Relaxed surfaces of VAl5 (P6322)

Miller indices refer to the conventional cell with roughly a = 4.9 Å, c = 8.9 Å. A slab's termination, or an adsorbate's site, needn't be the most stable one. Unless it was free, the lattice is the bulk crystal's, which may come from another functional.

A (0001) slab (20 Al and 4 V atoms), relaxed in r2SCAN with the first 12 atoms held:
24
Lattice="4.8273 0 0 0 8.4713 0 0 0 21.2146" pbc="T T F"
Al 1.624 0.036 5.988
Al 4.01 1.422 5.994
Al 1.619 2.804 5.985
Al 4.038 4.271 5.988
Al 1.596 5.657 5.994
Al 4.032 7.04 5.985
V 2.414 1.421 8.253
Al 0 2.846 8.253
Al 2.414 4.227 8.253
V 0 5.657 8.253
Al 2.414 7.081 8.253
Al 0 8.463 8.253
Al 3.184 0.028 10.471
Al 0.817 1.423 10.46
Al 3.184 2.787 10.47
Al 0.77 4.264 10.471
Al 3.231 5.659 10.46
Al 0.77 7.023 10.47
V 4.822 2.803 12.59
V 2.408 7.039 12.59
Al 4.824 0.008 12.738
Al 2.411 4.244 12.738
Al 2.401 1.41 12.819
Al 4.815 5.646 12.819

A (0001) slab with H added as an adsorbate (40 Al, 1 H and 8 V atoms, net moment 0.4 μB), relaxed in r2SCAN with the first 24 atoms held:
49
Lattice="-9.6546 0 0 -4.8273 -8.4713 0 0 0 21.2146" pbc="T T F"
Al -12.858 -8.436 5.988
Al -8.03 -8.436 5.988
Al -10.472 -7.05 5.994
Al -5.645 -7.05 5.994
Al -12.863 -5.667 5.985
Al -8.036 -5.667 5.985
Al -10.444 -4.2 5.988
Al -5.617 -4.2 5.988
Al -8.058 -2.814 5.994
Al -3.231 -2.814 5.994
Al -10.45 -1.431 5.985
Al -5.622 -1.431 5.985
V -12.068 -7.05 8.253
V -7.241 -7.05 8.253
Al -9.655 -5.626 8.253
Al -4.827 -5.626 8.253
Al -12.068 -4.244 8.253
Al -7.241 -4.244 8.253
V -9.655 -2.815 8.253
V -4.827 -2.815 8.253
Al -7.241 -1.39 8.253
Al -2.414 -1.39 8.253
Al -9.655 -0.009 8.253
Al -4.827 -0.009 8.253
Al -11.297 -8.438 10.484
Al -6.471 -8.439 10.473
Al -13.653 -7.061 10.477
Al -8.836 -7.047 10.457
Al -11.295 -5.678 10.463
Al -6.466 -5.691 10.473
Al -8.879 -4.209 10.473
Al -4.055 -4.207 10.478
Al -11.25 -2.811 10.459
Al -6.419 -2.814 10.464
Al -4.05 -1.452 10.472
Al -8.883 -1.446 10.478
V -9.66 -5.672 12.593
V -4.829 -5.675 12.589
V -7.261 -1.399 12.595
V -2.401 -1.434 12.6
Al -9.631 -8.458 12.739
Al -2.417 -4.231 12.75
Al -4.833 -8.457 12.761
Al -12.064 -7.077 12.844
Al -7.246 -7.054 12.839
Al -7.242 -4.213 12.75
Al -9.657 -2.839 12.822
Al -4.845 -2.818 12.837
H -7.863 -0.149 13.742

A (0001) slab with Cl added as an adsorbate (40 Al, 1 Cl and 8 V atoms, net moment 0.8 μB), relaxed in r2SCAN with the first 24 atoms held:
49
Lattice="-9.6546 0 0 -4.8273 -8.4713 0 0 0 21.2146" pbc="T T F"
Al -12.858 -8.436 5.988
Al -8.03 -8.436 5.988
Al -10.472 -7.05 5.994
Al -5.645 -7.05 5.994
Al -12.863 -5.667 5.985
Al -8.036 -5.667 5.985
Al -10.444 -4.2 5.988
Al -5.617 -4.2 5.988
Al -8.058 -2.814 5.994
Al -3.231 -2.814 5.994
Al -10.45 -1.431 5.985
Al -5.622 -1.431 5.985
V -12.068 -7.05 8.253
V -7.241 -7.05 8.253
Al -9.655 -5.626 8.253
Al -4.827 -5.626 8.253
Al -12.068 -4.244 8.253
Al -7.241 -4.244 8.253
V -9.655 -2.815 8.253
V -4.827 -2.815 8.253
Al -7.241 -1.39 8.253
Al -2.414 -1.39 8.253
Al -9.655 -0.009 8.253
Al -4.827 -0.009 8.253
Al -6.473 -8.45 10.459
Al -11.293 -8.437 10.469
Al -8.836 -7.053 10.454
Al -4.016 -7.035 10.488
Al -11.283 -5.691 10.458
Al -6.462 -5.683 10.499
Al -8.88 -4.205 10.467
Al -4.065 -4.22 10.501
Al -11.247 -2.821 10.455
Al -6.423 -2.804 10.451
Al -4.055 -1.45 10.467
Al -8.882 -1.447 10.466
V -9.657 -5.671 12.579
V -7.243 -1.427 12.585
V -2.413 -1.439 12.585
Al -12.041 -4.215 12.722
Al -7.272 -4.197 12.732
Al -9.655 -0.009 12.725
Al -12.046 -7.085 12.801
Al -7.284 -7.09 12.802
V -4.842 -5.665 12.754
Al -9.655 -2.817 12.829
Al -4.836 -2.799 12.818
Al -4.824 -0.002 12.753
Cl -4.825 -5.622 15.025

A (0001) slab with Cl added as an adsorbate (40 Al, 1 Cl and 8 V atoms, net moment 0.3 μB), relaxed in r2SCAN with the first 24 atoms held:
49
Lattice="-9.6546 0 0 -4.8273 -8.4713 0 0 0 21.2146" pbc="T T F"
Al -12.074 -7.062 5.899
Al -7.247 -7.062 5.899
Al -9.66 -2.827 5.899
Al -4.833 -2.827 5.899
Al -9.652 -8.463 5.973
Al -4.824 -8.463 5.973
Al -7.238 -4.227 5.973
Al -2.411 -4.227 5.973
V -9.652 -5.668 6.109
V -4.825 -5.668 6.109
V -7.238 -1.432 6.109
V -2.411 -1.432 6.109
Al -11.264 -5.671 8.238
Al -6.436 -5.671 8.238
Al -8.883 -4.236 8.246
Al -4.056 -4.236 8.246
Al -8.85 -1.436 8.238
Al -4.023 -1.436 8.238
Al -6.469 0 8.246
Al -1.642 0 8.246
Al -8.85 -7.036 8.253
Al -4.023 -7.036 8.253
Al -6.436 -2.8 8.253
Al -1.609 -2.8 8.253
V -7.238 -7.052 10.435
Al -12.05 -4.223 10.417
Al -7.244 -4.229 10.444
V -9.645 -2.814 10.435
V -4.807 -2.835 10.429
Al -9.65 -0.008 10.443
Al -4.823 -0.001 10.447
V -12.056 -7.057 10.54
Al -9.644 -5.628 10.495
Al -4.848 -5.628 10.462
Al -7.242 -1.396 10.504
Al -2.414 -1.383 10.5
Al -3.244 -5.568 12.622
Al -8.053 -8.415 12.738
Al -5.665 -7.049 12.692
Al -8.04 -5.669 12.736
Al -10.437 -4.178 12.704
Al -5.633 -4.204 12.72
Al -8.062 -2.795 12.732
Al -3.221 -2.81 12.721
Al -5.582 -1.486 12.667
Al -10.434 -1.422 12.734
Al -12.88 -8.447 12.78
Al -10.45 -7.049 12.766
Cl -11.86 -7.481 14.763

A (0001) slab with Cl added as an adsorbate (40 Al, 1 Cl and 8 V atoms, net moment 0.4 μB), relaxed in r2SCAN with the first 24 atoms held:
49
Lattice="-9.6546 0 0 -4.8273 -8.4713 0 0 0 21.2146" pbc="T T F"
Al -12.074 -7.062 5.899
Al -7.247 -7.062 5.899
Al -9.66 -2.827 5.899
Al -4.833 -2.827 5.899
Al -9.652 -8.463 5.973
Al -4.824 -8.463 5.973
Al -7.238 -4.227 5.973
Al -2.411 -4.227 5.973
V -9.652 -5.668 6.109
V -4.825 -5.668 6.109
V -7.238 -1.432 6.109
V -2.411 -1.432 6.109
Al -11.264 -5.671 8.238
Al -6.436 -5.671 8.238
Al -8.883 -4.236 8.246
Al -4.056 -4.236 8.246
Al -8.85 -1.436 8.238
Al -4.023 -1.436 8.238
Al -6.469 0 8.246
Al -1.642 0 8.246
Al -8.85 -7.036 8.253
Al -4.023 -7.036 8.253
Al -6.436 -2.8 8.253
Al -1.609 -2.8 8.253
V -12.068 -7.054 10.433
Al -12.064 -4.239 10.444
Al -7.232 -4.233 10.434
V -9.64 -2.828 10.433
V -4.813 -2.81 10.435
Al -9.648 -0.007 10.436
Al -4.829 -0.006 10.431
V -7.229 -7.053 10.534
Al -9.659 -5.625 10.48
Al -4.818 -5.621 10.489
Al -7.241 -1.395 10.501
Al -2.408 -1.408 10.486
Al -12.872 -8.427 12.737
Al -10.503 -7.059 12.683
Al -5.605 -7.06 12.727
Al -12.868 -5.673 12.736
Al -8.045 -5.623 12.709
Al -10.441 -4.212 12.729
Al -5.598 -4.168 12.69
Al -8.057 -2.836 12.728
Al -3.228 -2.812 12.726
Al -10.423 -1.469 12.685
Al -5.612 -1.423 12.732
Al -3.229 -0.001 12.712
Cl -7.179 -7.081 14.71
